Relaxed structures from a DFT study of these cases:
- MoO2Cl2 adsorbed on a full inhibitor layer of butanal (bound by butanal → C4H7O* + ½ H2; 5.9 per nm²) on bare Mo(110)
- the reaction MoO2Cl2 → MoOCl2* + O* at a full inhibitor layer of butanal (bound by butanal → C4H7O* + ½ H2; 5.9 per nm²) on bare Mo(110)
- the reaction MoO2Cl2 → MoO2Cl2* (between the inhibitors) at a full inhibitor layer of butanal (bound by butanal → C4H7O* + ½ H2; 5.9 per nm²) on bare Mo(110)
- the reaction MoO2Cl2 → MoO2Cl* + Cl* at a full inhibitor layer of butanal (bound by butanal → C4H7O* + ½ H2; 5.9 per nm²) on bare Mo(110)
- MoO2Cl2 adsorbed on a full inhibitor layer of butanal (bound by butanal → C4H7O* + ½ H2; 5.9 per nm²), less one molecule per cell, on bare Mo(110)
- the reaction MoO2Cl2 → MoOCl2* + O* at a full inhibitor layer of butanal (bound by butanal → C4H7O* + ½ H2; 5.9 per nm²), less one molecule per cell, on bare Mo(110)
- the reaction MoO2Cl2 → MoO2Cl* + Cl* at a full inhibitor layer of butanal (bound by butanal → C4H7O* + ½ H2; 5.9 per nm²), less one molecule per cell, on bare Mo(110)

They can include metastable forms and reference structures, such as a clean host or a free molecule. Learned potentials proposed many of the starting structures, and made any amorphous part.

A slab (C36Cl2H63Mo89O11), relaxed in r2SCAN+rVV10 with the first 44 atoms held:
201
Lattice="12.9631 0 0 -6.1003 11.8623 0 0 0 30" pbc="T T F"
Mo 6.482 0 6
Mo 9.15 0.539 6
Mo 11.819 1.078 6
Mo 1.525 1.618 6
Mo 4.194 2.157 6
Mo 6.863 2.696 6
Mo 9.532 3.235 6
Mo -0.762 3.774 6
Mo 1.906 4.314 6
Mo 4.575 4.853 6
Mo 7.244 5.392 6
Mo -3.05 5.931 6
Mo -0.381 6.47 6
Mo 2.288 7.01 6
Mo 4.957 7.549 6
Mo 7.625 8.088 6
Mo -2.669 8.627 6
Mo 0 9.166 6
Mo 2.669 9.706 6
Mo 5.338 10.245 6
Mo -4.957 10.784 6
Mo -2.288 11.323 6
Mo 0 0 8.223
Mo 2.669 0.539 8.223
Mo 5.338 1.078 8.223
Mo 8.007 1.618 8.223
Mo 10.676 2.157 8.223
Mo 0.381 2.696 8.223
Mo 3.05 3.235 8.223
Mo 5.719 3.774 8.223
Mo 8.388 4.314 8.223
Mo -1.906 4.853 8.223
Mo 0.763 5.392 8.223
Mo 3.431 5.931 8.223
Mo 6.1 6.47 8.223
Mo 8.769 7.01 8.223
Mo -1.525 7.549 8.223
Mo 1.144 8.088 8.223
Mo 3.813 8.627 8.223
Mo 6.482 9.166 8.223
Mo -3.813 9.706 8.223
Mo -1.144 10.245 8.223
Mo 1.525 10.784 8.223
Mo 4.194 11.323 8.223
Mo 4.178 2.155 10.406
Mo 9.543 3.212 10.408
Mo 4.962 7.553 10.447
Mo 7.62 8.09 10.45
Mo -0.02 9.16 10.382
Mo 5.308 10.221 10.444
Mo -4.951 10.78 10.404
Mo -2.286 11.327 10.447
Mo 9.131 0.542 10.474
Mo 11.824 1.07 10.455
Mo 1.532 1.611 10.487
Mo 6.853 2.695 10.506
Mo -0.748 3.769 10.496
Mo 1.875 4.315 10.502
Mo 4.601 4.868 10.458
Mo 7.264 5.411 10.477
Mo 9.912 5.914 10.469
Mo -0.412 6.457 10.478
Mo 2.303 7.006 10.457
Mo -2.684 8.605 10.483
Mo 2.677 9.714 10.461
Mo 0.381 11.852 10.462
Mo 10.684 2.144 12.515
Mo 1.446 10.778 12.507
Mo 12.873 0.002 12.607
Mo 2.56 0.509 12.624
Mo 3.13 3.193 12.632
Mo 5.671 3.837 12.583
Mo 8.485 4.222 12.629
Mo 3.432 5.991 12.574
Mo -1.464 7.567 12.594
Mo 1.116 8.044 12.558
Mo 6.536 9.064 12.558
Mo -3.789 9.739 12.615
Mo -1.175 10.229 12.586
Mo 5.254 1.097 12.734
Mo 7.918 1.626 12.714
Mo -1.931 4.731 12.703
Mo 0.762 5.403 12.746
Mo 6.203 6.49 12.669
Mo 8.872 6.946 12.742
Mo 4.243 11.272 12.731
Mo 3.733 8.609 12.789
Mo 0.418 2.506 12.892
O 4.666 2.712 14.033
O 2.473 4.744 13.955
O 2.205 2.074 14.087
O 7.642 0.126 14.248
O 10.387 0.899 14.231
O -0.294 4.225 14.229
O 6.276 5.026 14.238
O -2.473 6.453 14.225
O 3.5 7.209 14.337
O -3.922 8.599 14.286
O 3.689 10.102 14.412
H -0.375 10.385 14.434
C 11.539 0.194 14.523
C 7.754 9.062 14.499
C -0.815 11.433 14.55
C 6.377 0.5 14.63
C -0.188 0.933 14.637
C 7.6 4.755 14.582
C 1.011 7.188 14.641
C 2.296 7.841 14.55
C 6.732 8.018 14.594
C 7.945 3.346 14.713
H 7.275 7.067 14.711
H -0.481 1.987 14.812
H 7.025 2.783 14.855
H 1.069 6.134 14.913
H 2.385 8.669 15.231
H 7.702 9.849 15.245
H 7.996 5.454 15.317
H -2.659 10.713 15.344
H 5.293 11.289 15.272
H -4.664 11.545 15.332
H 6.365 1.234 15.429
H 9.98 3.384 15.422
C 2.619 4.507 15.357
H 4.685 5.119 15.535
H -0.89 7.814 15.501
H 0.371 9.014 15.511
C -0.512 4.501 15.565
C -2.809 6.315 15.56
C 0.742 0.423 15.732
H 3.7 0.506 15.726
Mo 3.585 2.698 15.73
C 9.007 3 15.747
H -0.796 5.531 15.729
H 4.957 7.529 15.691
C 0.176 7.949 15.662
H 5.402 9.209 15.734
C 3.355 10.54 15.652
C -1.865 11.404 15.65
H 3.093 11.587 15.661
H 9.142 1.919 15.755
H 9.986 5.279 15.825
C 5.806 8.2 15.773
H 1.666 4.596 15.864
H 1.373 1.249 16.03
C 3.797 4.821 16.089
H -2.739 8.298 16.27
H -0.031 2.658 16.467
C -2.901 7.253 16.509
C -0.389 3.668 16.597
H 3.591 8.798 16.833
C 3.319 9.845 16.8
H 6.45 10.788 16.865
Cl 5.553 2.6 17.037
H -0.917 10.024 17.016
C -1.339 11.029 17.028
C -6.035 11.76 16.997
C 0.568 7.59 17.09
C 6.507 7.97 17.102
C 8.696 3.479 17.168
H 8.172 4.436 17.176
H 3.615 6.589 17.197
H 6.881 6.946 17.16
H 1.642 7.71 17.23
H 7.354 8.647 17.234
H 12.257 0.589 17.347
H 0.32 6.555 17.33
H 7.907 0.323 17.408
C 3.61 5.513 17.426
H -0.57 11.728 17.358
H 8.061 2.773 17.698
H 9.618 3.594 17.739
H 9.603 0.654 17.755
Cl 2.414 2.408 17.765
H 2.606 5.29 17.799
H 0.063 8.232 17.812
H -2.149 11.055 17.761
H -5.292 11.664 17.791
C -3.264 6.922 17.927
H 5.821 8.119 17.941
C -0.591 4.116 18.016
H -1.329 4.923 18.048
C 8.731 0.084 18.085
H 9.636 5.84 18.051
H 8.695 7.302 18.128
C 2.926 10.455 18.111
H 5.645 5.332 18.179
H 0.351 4.543 18.385
C 4.618 5.245 18.535
H 2.052 9.918 18.503
H 11.091 2.455 18.619
H -2.2 8.588 18.836
H 3.725 10.256 18.837
H 4.495 4.242 18.939
H -0.168 2.258 19.031
C -0.98 2.982 18.96
H -1.356 7.046 18.982
C -2.338 7.515 18.989
H 8.455 0.44 19.079
H 4.475 5.965 19.345
H -1.179 3.367 19.961
H -2.77 7.374 19.981

A slab (C36Cl2H63Mo89O11, net moment 1.9 μB), relaxed in r2SCAN+rVV10 with the first 44 atoms held:
201
Lattice="12.9631 0 0 -6.1003 11.8623 0 0 0 30" pbc="T T F"
Mo 6.482 0 6
Mo 9.15 0.539 6
Mo 11.819 1.078 6
Mo 1.525 1.618 6
Mo 4.194 2.157 6
Mo 6.863 2.696 6
Mo 9.532 3.235 6
Mo -0.762 3.774 6
Mo 1.906 4.314 6
Mo 4.575 4.853 6
Mo 7.244 5.392 6
Mo -3.05 5.931 6
Mo -0.381 6.47 6
Mo 2.288 7.01 6
Mo 4.957 7.549 6
Mo 7.625 8.088 6
Mo -2.669 8.627 6
Mo 0 9.166 6
Mo 2.669 9.706 6
Mo 5.338 10.245 6
Mo -4.957 10.784 6
Mo -2.288 11.323 6
Mo 0 0 8.223
Mo 2.669 0.539 8.223
Mo 5.338 1.078 8.223
Mo 8.007 1.618 8.223
Mo 10.676 2.157 8.223
Mo 0.381 2.696 8.223
Mo 3.05 3.235 8.223
Mo 5.719 3.774 8.223
Mo 8.388 4.314 8.223
Mo -1.906 4.853 8.223
Mo 0.763 5.392 8.223
Mo 3.431 5.931 8.223
Mo 6.1 6.47 8.223
Mo 8.769 7.01 8.223
Mo -1.525 7.549 8.223
Mo 1.144 8.088 8.223
Mo 3.813 8.627 8.223
Mo 6.482 9.166 8.223
Mo -3.813 9.706 8.223
Mo -1.144 10.245 8.223
Mo 1.525 10.784 8.223
Mo 4.194 11.323 8.223
Mo 4.189 2.148 10.421
Mo 9.552 3.228 10.385
Mo 4.96 7.555 10.44
Mo 7.621 8.093 10.443
Mo -0.008 9.166 10.401
Mo 5.31 10.239 10.417
Mo -4.953 10.779 10.419
Mo -2.291 11.321 10.445
Mo 9.109 0.515 10.487
Mo 11.819 1.066 10.457
Mo 1.526 1.605 10.493
Mo 6.857 2.684 10.513
Mo -0.745 3.771 10.492
Mo 1.871 4.311 10.495
Mo 4.594 4.856 10.45
Mo 7.269 5.419 10.466
Mo 9.915 5.915 10.467
Mo -0.408 6.457 10.493
Mo 2.283 6.993 10.452
Mo -2.683 8.605 10.485
Mo 2.663 9.707 10.451
Mo 0.369 11.848 10.475
Mo 10.668 2.171 12.495
Mo 12.846 0.011 12.62
Mo 2.581 0.507 12.624
Mo 7.949 1.76 12.636
Mo 3.115 3.182 12.643
Mo 5.673 3.847 12.572
Mo 8.496 4.257 12.624
Mo 3.429 5.953 12.552
Mo -1.476 7.555 12.602
Mo 1.118 8.046 12.598
Mo 3.813 8.567 12.629
Mo 6.454 9.099 12.561
Mo -3.842 9.72 12.627
Mo -1.193 10.191 12.571
Mo -1.89 4.713 12.706
Mo 6.218 6.48 12.68
Mo 8.805 6.989 12.723
Mo 1.524 10.686 12.672
Mo 4.174 11.303 12.725
Mo 5.198 1.067 12.783
Mo 0.794 5.381 12.756
Mo 0.409 2.528 12.909
O 7.055 0.388 14.005
O 4.648 2.745 13.987
O 2.52 4.727 13.982
O 2.175 2.054 14.052
O 10.347 0.951 14.203
O 6.244 5.037 14.243
O -2.524 6.473 14.175
O 3.603 7.232 14.234
O -0.289 4.258 14.264
O -4.092 8.563 14.305
O 2.925 10.617 14.356
C 11.479 0.195 14.472
C 7.618 9.095 14.545
H -0.682 10.271 14.471
C -0.248 0.953 14.642
C 7.576 4.786 14.577
C 2.44 7.876 14.577
C -1.137 11.317 14.635
C 7.937 3.381 14.716
C 1.174 7.21 14.712
C 6.514 8.159 14.658
C 5.941 0.449 14.778
H -0.581 1.994 14.823
H 6.94 7.149 14.776
H 7.03 2.795 14.874
H 1.249 6.153 14.955
H 2.624 8.717 15.235
H 5.228 11.264 15.195
H 7.971 5.503 15.298
H 7.633 9.918 15.251
H 9.993 3.411 15.37
C 2.656 4.508 15.394
H -2.979 10.554 15.389
H -4.789 11.558 15.443
C -2.803 6.353 15.523
H 0.274 8.975 15.473
H 5.97 1.185 15.576
C -0.475 4.548 15.604
H 4.719 5.12 15.62
H -0.751 7.589 15.587
H 3.347 0.373 15.724
C 9.024 3.047 15.73
C 0.278 7.913 15.711
H 5.121 9.411 15.745
C 2.887 10.999 15.658
C -2.216 11.274 15.696
C 0.644 0.486 15.779
H 9.14 1.963 15.759
Mo 3.617 2.71 15.839
H 10.013 5.322 15.817
H -0.751 5.58 15.767
H 4.758 7.71 15.803
C 5.577 8.42 15.83
H 1.694 4.588 15.883
H 1.306 1.304 16.041
H -2.666 8.351 16.146
H 0.894 10.56 16.139
H 3.819 11.38 16.052
C 3.814 4.844 16.156
C -2.812 7.319 16.445
H 0.05 2.712 16.487
C 1.851 10.914 16.495
C -0.312 3.719 16.633
H 6.261 10.964 16.942
C 12.872 0.06 17.046
H -1.245 9.965 17.134
C -1.717 10.95 17.1
Cl 5.6 2.582 17.182
C 8.767 3.559 17.152
H 8.265 4.529 17.164
H 3.545 6.627 17.243
H 6.719 7.256 17.231
C 0.73 7.723 17.156
C 6.308 8.266 17.156
H 12.121 0.799 17.333
H 1.75 8.087 17.295
H 7.139 8.965 17.253
H 0.71 6.67 17.444
H -1.002 11.697 17.445
C 3.603 5.553 17.476
H 8.133 2.875 17.714
H 9.714 3.663 17.685
H 0.087 8.275 17.846
H -2.555 10.956 17.799
H 9.721 0.79 17.887
Cl 2.466 2.32 17.895
H 2.621 5.28 17.873
C -2.819 7.02 17.915
C 1.898 11.333 17.932
H -5.481 11.836 17.872
H 5.634 8.414 18.005
H 7.272 0.28 18.079
C -0.436 4.177 18.057
H -1.098 5.042 18.11
H 9.865 5.976 18.081
H 5.663 5.45 18.166
H -1.779 7.108 18.254
H 0.554 4.519 18.388
H 4.006 10.994 18.355
C 3.257 11.785 18.444
H -3.532 8.983 18.524
C 4.651 5.338 18.56
H 1.529 10.505 18.552
H 11.131 2.638 18.737
H 8.24 7.699 18.726
C -3.665 7.934 18.798
C -0.882 3.088 19.028
H 4.574 4.337 18.979
H -0.132 2.298 19.076
H 4.514 6.065 19.364
H 9.294 0.21 19.494
H -3.37 7.824 19.842
H -1 3.5 20.032

A slab (C36Cl2H63Mo89O11), relaxed in r2SCAN+rVV10 with the first 44 atoms held:
201
Lattice="12.9631 0 0 -6.1003 11.8623 0 0 0 30" pbc="T T F"
Mo 6.482 0 6
Mo 9.15 0.539 6
Mo 11.819 1.078 6
Mo 1.525 1.618 6
Mo 4.194 2.157 6
Mo 6.863 2.696 6
Mo 9.532 3.235 6
Mo -0.762 3.774 6
Mo 1.906 4.314 6
Mo 4.575 4.853 6
Mo 7.244 5.392 6
Mo -3.05 5.931 6
Mo -0.381 6.47 6
Mo 2.288 7.01 6
Mo 4.957 7.549 6
Mo 7.625 8.088 6
Mo -2.669 8.627 6
Mo 0 9.166 6
Mo 2.669 9.706 6
Mo 5.338 10.245 6
Mo -4.957 10.784 6
Mo -2.288 11.323 6
Mo 0 0 8.223
Mo 2.669 0.539 8.223
Mo 5.338 1.078 8.223
Mo 8.007 1.618 8.223
Mo 10.676 2.157 8.223
Mo 0.381 2.696 8.223
Mo 3.05 3.235 8.223
Mo 5.719 3.774 8.223
Mo 8.388 4.314 8.223
Mo -1.906 4.853 8.223
Mo 0.763 5.392 8.223
Mo 3.431 5.931 8.223
Mo 6.1 6.47 8.223
Mo 8.769 7.01 8.223
Mo -1.525 7.549 8.223
Mo 1.144 8.088 8.223
Mo 3.813 8.627 8.223
Mo 6.482 9.166 8.223
Mo -3.813 9.706 8.223
Mo -1.144 10.245 8.223
Mo 1.525 10.784 8.223
Mo 4.194 11.323 8.223
Mo 4.169 2.144 10.448
Mo 9.565 3.233 10.382
Mo -0.74 3.776 10.448
Mo 2.283 7.006 10.428
Mo -0.005 9.172 10.388
Mo 2.68 9.715 10.448
Mo 5.332 10.257 10.424
Mo -4.957 10.785 10.425
Mo -2.294 11.327 10.445
Mo 9.116 0.52 10.488
Mo 11.822 1.05 10.466
Mo 1.529 1.604 10.499
Mo 6.867 2.694 10.492
Mo 1.896 4.307 10.492
Mo 4.581 4.839 10.47
Mo 7.25 5.425 10.475
Mo 9.908 5.915 10.469
Mo -0.389 6.45 10.487
Mo 4.951 7.535 10.472
Mo 7.617 8.091 10.454
Mo -2.68 8.608 10.466
Mo 0.378 11.851 10.461
Mo 10.69 2.211 12.48
Mo 5.644 3.762 12.548
Mo 2.617 0.508 12.635
Mo 7.949 1.782 12.626
Mo 8.453 4.267 12.634
Mo 3.399 5.884 12.602
Mo -1.467 7.583 12.583
Mo 1.131 8.063 12.577
Mo 3.857 8.572 12.587
Mo 6.449 9.123 12.568
Mo -3.79 9.744 12.593
Mo -1.18 10.152 12.604
Mo -0.038 0.086 12.739
Mo 5.343 0.994 12.673
Mo 0.287 2.721 12.71
Mo 3.116 3.17 12.717
Mo -1.975 4.812 12.701
Mo 0.761 5.394 12.67
Mo 6.239 6.459 12.72
Mo 8.772 7.044 12.728
Mo 1.565 10.692 12.68
Mo 4.206 11.302 12.729
O 7.023 0.452 13.975
O 10.274 1.02 14.137
O -2.523 6.491 14.118
O 3.626 7.317 14.212
O 3.13 1.712 14.322
O -0.23 4.323 14.308
O -4.093 8.615 14.277
O 6.159 4.902 14.447
H -0.219 10.294 14.378
O 2.927 10.642 14.391
C 11.394 0.252 14.5
C 2.431 7.908 14.537
C 7.639 9.185 14.55
C 7.575 4.704 14.582
C 8.043 3.332 14.715
C 1.193 7.211 14.692
C 6.524 8.288 14.734
C -0.962 11.147 14.651
C 5.895 0.471 14.775
C -0.342 0.99 14.819
Cl 3.377 4.625 14.796
H 1.306 6.137 14.844
H -0.61 2.057 14.87
H 7.212 2.643 14.889
H 6.9 7.256 14.869
H 2.571 8.798 15.122
H 7.713 10.063 15.181
H 5.025 11.36 15.232
H 8.009 5.425 15.271
H -2.343 9.697 15.372
H 9.754 2.301 15.533
C -2.495 6.377 15.5
H 8.575 0.382 15.643
H 5.907 1.204 15.573
C 2.744 1.988 15.597
H 9.844 4.042 15.558
C 0.165 4.264 15.621
H -0.729 7.766 15.579
H 4.975 9.534 15.581
C 2.687 11.18 15.624
H -2.853 11.343 15.639
H 1.831 2.57 15.652
C 9.171 3.197 15.723
H 0.532 8.961 15.688
C -1.982 10.685 15.666
H 1.189 4.584 15.791
H -1.642 5.803 15.843
C 0.34 7.886 15.757
C 5.56 8.655 15.858
H 8.718 7.419 16.037
H 4.83 7.855 15.975
C 0.206 0.589 16.202
H -5.26 11.561 16.164
Mo 5.289 4.772 16.382
C -3.399 6.834 16.364
H -1.573 3.508 16.537
H 4.353 1.122 16.575
H 0.858 1.373 16.553
C 3.414 1.628 16.691
C -0.554 3.849 16.667
O 5.77 3.202 16.78
H 2.947 9.438 16.795
C 2.686 10.491 16.772
O 6.468 5.884 16.914
C -1.419 10.602 17.09
H 5.371 11.396 17.13
C 8.707 3.19 17.177
C 0.705 7.409 17.161
C 6.254 8.879 17.203
H -0.793 9.719 17.208
H 6.959 9.711 17.173
C 12.088 0.418 17.271
H 11.414 1.28 17.285
H 0.457 6.357 17.295
H 1.777 7.515 17.342
H -0.801 11.465 17.339
H 8.038 2.35 17.368
H 8.168 4.1 17.44
H 6.793 7.983 17.507
H 9.564 3.095 17.85
C -3.322 6.542 17.825
H -2.228 10.543 17.82
Cl 3.652 5.323 17.943
H 0.175 7.977 17.93
H 8.305 0.312 17.99
C 0.049 3.767 18.035
H 1.055 4.194 18.004
H -2.56 5.785 18.009
H 5.514 9.099 17.977
C 2.937 1.776 18.101
H 8.683 6.109 18.13
C 2.29 11.088 18.086
H 2.296 2.65 18.195
H 12.553 0.336 18.259
H 2.305 0.908 18.347
H 0.169 2.709 18.292
H 1.285 10.725 18.342
H -2.068 8.191 18.475
H -3.793 8.558 18.481
C -3.055 7.777 18.682
H 4.664 2.755 18.984
H 4.721 0.995 19.068
C 4.059 1.862 19.132
H -0.783 5.507 19.055
H 4.231 11.121 19.071
H -1.759 4.042 19.224
C -0.737 4.424 19.169
C 3.23 10.722 19.233
H 3.313 9.637 19.331
H -3.107 7.531 19.744
H 3.647 1.892 20.142
H -0.252 4.211 20.123
H 2.857 11.114 20.18

A slab (C32Cl2H56Mo89O10), relaxed in r2SCAN+rVV10 with the first 44 atoms held:
189
Lattice="12.9631 0 0 -6.1003 11.8623 0 0 0 30" pbc="T T F"
Mo 6.482 0 6
Mo 9.15 0.539 6
Mo 11.819 1.078 6
Mo 1.525 1.618 6
Mo 4.194 2.157 6
Mo 6.863 2.696 6
Mo 9.532 3.235 6
Mo -0.762 3.774 6
Mo 1.906 4.314 6
Mo 4.575 4.853 6
Mo 7.244 5.392 6
Mo -3.05 5.931 6
Mo -0.381 6.47 6
Mo 2.288 7.01 6
Mo 4.957 7.549 6
Mo 7.625 8.088 6
Mo -2.669 8.627 6
Mo 0 9.166 6
Mo 2.669 9.706 6
Mo 5.338 10.245 6
Mo -4.957 10.784 6
Mo -2.288 11.323 6
Mo 0 0 8.223
Mo 2.669 0.539 8.223
Mo 5.338 1.078 8.223
Mo 8.007 1.618 8.223
Mo 10.676 2.157 8.223
Mo 0.381 2.696 8.223
Mo 3.05 3.235 8.223
Mo 5.719 3.774 8.223
Mo 8.388 4.314 8.223
Mo -1.906 4.853 8.223
Mo 0.763 5.392 8.223
Mo 3.431 5.931 8.223
Mo 6.1 6.47 8.223
Mo 8.769 7.01 8.223
Mo -1.525 7.549 8.223
Mo 1.144 8.088 8.223
Mo 3.813 8.627 8.223
Mo 6.482 9.166 8.223
Mo -3.813 9.706 8.223
Mo -1.144 10.245 8.223
Mo 1.525 10.784 8.223
Mo 4.194 11.323 8.223
Mo 1.518 1.588 10.442
Mo 4.176 2.17 10.425
Mo 9.542 3.226 10.38
Mo 9.898 5.914 10.413
Mo 2.293 7.025 10.439
Mo -2.647 8.617 10.442
Mo 0.003 9.191 10.403
Mo -4.961 10.768 10.421
Mo 6.472 0 10.452
Mo 9.129 0.52 10.488
Mo 11.82 1.063 10.466
Mo 6.871 2.693 10.499
Mo -0.75 3.769 10.467
Mo 1.898 4.307 10.479
Mo 4.602 4.855 10.492
Mo 7.25 5.391 10.494
Mo -0.375 6.462 10.476
Mo 4.962 7.556 10.493
Mo 7.639 8.096 10.462
Mo 2.676 9.724 10.472
Mo 5.324 10.234 10.461
Mo -2.306 11.325 10.454
Mo 10.634 2.152 12.518
Mo -1.508 7.537 12.512
Mo -0.03 0.078 12.63
Mo 2.672 0.528 12.57
Mo 7.962 1.761 12.621
Mo 2.961 3.157 12.582
Mo -1.917 4.764 12.615
Mo 3.421 5.931 12.609
Mo 8.823 6.999 12.633
Mo 1.145 8.041 12.607
Mo 6.545 9.104 12.649
Mo -1.153 10.208 12.574
Mo 5.279 1.104 12.664
Mo 5.577 3.82 12.708
Mo 8.526 4.316 12.673
Mo 0.772 5.442 12.692
Mo 6.267 6.546 12.709
Mo 3.782 8.56 12.698
Mo -3.82 9.642 12.684
Mo 1.515 10.732 12.676
Mo 0.409 2.671 12.77
Mo 4.233 11.358 12.752
O 7.018 0.48 14.03
O 3.898 4.311 14.058
O -0.389 4.351 14.126
O 10.419 0.963 14.281
O 6.323 5.105 14.252
O 3.637 7.192 14.316
O -3.839 8.347 14.345
O 2.984 10.55 14.288
C 11.609 0.302 14.537
H -0.769 10.529 14.505
C -1.256 11.579 14.507
C -0.155 1.153 14.643
C 7.632 4.762 14.622
C 1.204 6.99 14.617
C 2.418 7.785 14.583
C 7.936 9.028 14.597
C 5.837 0.724 14.715
H -0.546 2.185 14.743
H 6.819 2.873 14.668
C 7.826 3.315 14.683
C 6.715 8.221 14.734
H 1.463 5.922 14.799
H -3.386 11.486 14.841
H 7.019 7.192 14.967
H 2.503 8.594 15.303
H -4.883 9.835 15.313
H 5.424 11.402 15.312
C 3.859 4.385 15.431
H -2.482 5.002 15.424
H 8.039 5.401 15.405
H 0.03 8.584 15.42
H 5.029 9.434 15.387
C -2.452 11.635 15.42
C -0.5 4.42 15.497
H -0.792 7.047 15.451
H 5.902 1.378 15.58
H 2.368 2.972 15.561
C 0.181 7.52 15.619
C 2.891 10.843 15.612
H 8.656 1.627 15.696
H 3.592 0.778 15.847
C 8.627 2.71 15.824
H 9.669 3.032 15.792
H 4.567 5.094 15.845
C 5.704 8.676 15.791
H 0.864 10.42 15.85
C 0.656 0.837 15.892
H 1.613 1.35 15.861
H -5.205 11.633 15.901
H 0.424 4.189 16.021
H 5.072 7.818 16.017
C 3.008 3.643 16.133
C -1.645 4.753 16.082
H -2.402 9.578 16.107
H 3.817 11.16 16.074
C 1.78 10.729 16.342
C -2.407 10.587 16.529
H 6.751 10.193 16.983
C 0.643 7.328 17.062
C 6.34 9.187 17.085
H -1.505 10.716 17.135
C -0.082 1.198 17.181
H -0.298 2.267 17.224
H 6.936 2.768 17.199
C 7.997 3.038 17.178
H 1.586 7.85 17.237
H -3.271 10.674 17.193
H 11.926 0.671 17.254
O 6.402 5.984 17.331
H 0.812 6.272 17.285
H 8.048 4.104 17.401
H 9.285 6.067 17.418
H 7.153 8.532 17.407
C 2.91 3.649 17.623
C -1.879 4.857 17.552
H -2.203 7.011 17.589
H -0.09 7.715 17.774
C 1.689 11.039 17.803
H 7.076 0.002 17.941
H 2.923 1.492 17.932
H 1.861 3.769 17.924
H 10.541 3.968 17.895
C -2.702 6.095 17.91
H 5.599 9.224 17.886
H 9.567 0.406 18.022
H 4.521 2.252 18.012
H 8.491 2.495 17.987
H 3.437 4.52 18.019
H 0.509 0.934 18.062
H -0.924 4.859 18.087
C 3.467 2.378 18.267
H 1.233 10.183 18.316
H 3.715 10.562 18.413
C 3.005 11.39 18.48
Mo 5.885 6.032 18.95
H -2.875 6.157 18.984
Cl 3.907 7.176 19.088
H 3.393 2.432 19.354
H 2.847 11.611 19.536
O 5.7 4.468 19.565
Cl 7.364 7.205 20.226
